Relaxed surfaces of Zn2GaPN4 (I-4)

Miller indices refer to the conventional cell with roughly a = 4.5 Å, c = 8.6 Å. A slab's termination, or an adsorbate's site, needn't be the most stable one. Unless it was free, the lattice is the bulk crystal's, which may come from another functional.

A (110) slab (4 Ga, 16 N, 4 P and 8 Zn atoms), relaxed in r2SCAN with the first 16 atoms held:
32
Lattice="5.289 0 0 -1.5095 5.069 0 0 0 25.2912" pbc="T T F"
N 4.501 0.878 10.131
Zn 2.644 0 10.185
P -0.755 2.534 10.185
N 0.824 3.039 10.238
N 3.729 3.068 11.533
Zn 0 0 11.766
Ga 1.89 2.534 11.766
N 1.904 0.619 11.998
P 2.644 0 13.346
Zn -0.755 2.534 13.346
N 1.102 3.412 13.293
N 4.223 0.504 13.4
N 1.84 0.533 14.694
Ga 0 0 14.927
Zn 1.89 2.534 14.927
N 3.793 3.153 15.16
N 1.047 3.398 6.891
N 4.221 0.51 7.043
Zn -0.584 2.401 7.16
P 1.268 4.921 7.214
N 1.807 0.578 8.307
Zn 1.91 2.538 8.587
Ga -1.502 5.049 8.604
N 3.791 3.149 8.819
N 4.488 0.871 16.457
P 4.516 2.533 16.545
N 0.811 3.054 16.577
Zn 1.146 5.05 16.661
N 3.687 3.072 17.826
Ga 1.987 2.315 17.929
Zn -1.351 4.972 18.004
N 1.848 0.584 18.38

A (101) slab (6 Ga, 24 N, 6 P and 12 Zn atoms), relaxed in r2SCAN with the first 18 atoms held:
48
Lattice="5.289 0 0 -1.5095 8.1039 0 0 0 25.8048" pbc="T T F"
Zn 0.755 2.115 10.925
Zn 2.644 6.167 10.925
N 4.187 1.607 11.643
N 0.788 5.659 11.643
Ga 3.399 3.348 11.914
Ga 0 7.4 11.914
N 1.559 3.196 12.475
N 3.449 7.248 12.475
P 4.154 0.529 12.902
P 0.755 4.581 12.902
N 2.576 0.172 13.263
N 4.465 4.224 13.263
Zn 1.51 1.763 13.891
Zn 3.399 5.815 13.891
N 4.895 1.194 14.228
N 1.496 5.246 14.228
Zn 4.154 2.996 14.88
Zn 0.755 7.048 14.88
Zn 2.517 1.213 7.33
N 0.732 0.692 7.59
N 2.652 4.69 7.596
Ga 1.924 6.277 8.09
Ga 0.032 2.327 8.205
N 3.495 2.33 8.494
N 0.111 6.41 8.472
P 2.662 3.779 8.875
P -0.72 7.719 8.889
N 2.968 7.398 9.241
N 1.087 3.347 9.324
Zn -0.017 4.975 9.884
Zn 3.402 0.819 10.005
N 1.478 0.331 10.244
N 3.4 4.357 10.249
N 2.307 2.477 15.572
N -1.081 6.563 15.568
Ga 4.878 0.169 15.861
Ga 1.538 4.203 15.926
N 3.044 0 16.424
N -0.319 4.098 16.443
P 2.308 1.456 16.919
P 4.136 5.483 16.885
N 0.648 1.171 17.199
N 2.593 5.14 17.178
Zn 4.641 2.659 17.738
Zn 1.398 6.519 17.666
N -0.418 6.082 18.234
N 2.982 1.945 18.254
Zn -0.844 7.86 18.43

A (123) slab (7 Ga, 28 N, 7 P and 14 Zn atoms), relaxed in r2SCAN with the first 21 atoms held:
56
Lattice="5.289 0 0 -1.8897 9.8171 0 0 0 25.0056" pbc="T T F"
N 3.843 0.357 10.597
Ga 4.909 1.963 10.69
N -0.366 8.791 10.848
P 2.264 0.436 11.098
N 2.231 6.92 11.08
Zn 3.019 8.726 11.506
N -0.43 5.309 11.867
Zn 0.375 7.199 11.914
N 1.953 4.066 12.229
Ga 3.019 5.672 12.322
N -0.366 2.682 12.48
N 2.231 0.812 12.712
P 0.375 4.144 12.73
Zn 3.019 2.617 13.138
Zn 0.375 1.09 13.547
N 2.969 9.017 13.499
N 0.063 7.774 13.862
Ga 1.129 9.38 13.955
N 3.033 6.391 14.113
N 0.342 4.521 14.345
P 3.774 7.853 14.363
N 3.378 3.961 6.886
N 0.442 2.788 7.27
Zn 3.955 5.628 7.407
N 3.461 1.39 7.593
Ga 1.649 4.08 7.594
Zn 1.578 1.233 7.697
P 4.192 2.795 7.792
N -1.187 9.456 8.04
Zn 2.243 9.584 8.478
N 1.467 7.725 8.574
N 3.858 6.543 9.019
Ga -0.323 8.152 9.012
N 1.529 5.111 9.192
N 4.145 3.245 9.444
P 2.229 6.62 9.443
Zn -0.353 5.012 9.9
N 1.457 1.607 10.275
Zn 2.29 3.421 10.282
Zn 1.126 6.303 14.771
N 2.944 2.874 15.142
Zn 3.752 4.713 15.15
N 0.039 1.668 15.491
Ga 1.132 3.264 15.659
N 3.014 0.249 15.77
N -1.53 8.229 16.014
P 3.751 1.743 16.122
Zn 1.12 0.261 16.201
Zn 1.874 8.505 16.624
N 1.072 6.777 16.906
Ga -0.779 6.76 16.968
N 3.397 5.329 17.247
N 0.952 4.146 17.335
N 3.691 1.974 17.666
P 1.784 5.441 17.818
Zn 4.434 3.675 17.889

A (123) slab (7 Ga, 28 N, 7 P and 14 Zn atoms), relaxed in r2SCAN with the first 21 atoms held:
56
Lattice="5.289 0 0 -1.8897 9.8171 0 0 0 25.0056" pbc="T T F"
N 3.843 0.357 10.597
Ga 4.909 1.963 10.69
N -0.366 8.791 10.848
P 2.264 0.436 11.098
N 2.231 6.92 11.08
Zn 3.019 8.726 11.506
N -0.43 5.309 11.867
Zn 0.375 7.199 11.914
N 1.953 4.066 12.229
Ga 3.019 5.672 12.322
N -0.366 2.682 12.48
N 2.231 0.812 12.712
P 0.375 4.144 12.73
Zn 3.019 2.617 13.138
Zn 0.375 1.09 13.547
N 2.969 9.017 13.499
N 0.063 7.774 13.862
Ga 1.129 9.38 13.955
N 3.033 6.391 14.113
N 0.342 4.521 14.345
P 3.774 7.853 14.363
N 3.383 3.96 6.89
N 0.443 2.778 7.293
Zn 3.955 5.633 7.404
N 3.455 1.394 7.619
Ga 1.651 4.076 7.591
Zn 1.57 1.232 7.806
P 4.192 2.798 7.804
N -1.194 9.427 8.004
Zn 2.239 9.568 8.449
N 1.459 7.719 8.575
N 3.852 6.538 9.021
Ga -0.333 8.151 9.011
N 1.526 5.106 9.193
P 2.224 6.616 9.444
N 4.141 3.25 9.453
Zn -0.355 5.016 9.901
N 1.459 1.607 10.262
Zn 2.288 3.429 10.287
Zn 1.126 6.303 14.772
N 2.944 2.874 15.142
Zn 3.751 4.714 15.148
N 0.039 1.668 15.49
Ga 1.131 3.264 15.659
N 3.013 0.249 15.77
N -1.531 8.229 16.015
P 3.752 1.742 16.121
Zn 1.119 0.26 16.201
Zn 1.872 8.503 16.622
N 1.071 6.774 16.902
Ga -0.781 6.76 16.97
N 3.394 5.328 17.245
N 0.954 4.143 17.336
N 3.694 1.974 17.665
P 1.782 5.44 17.821
Zn 4.433 3.678 17.888
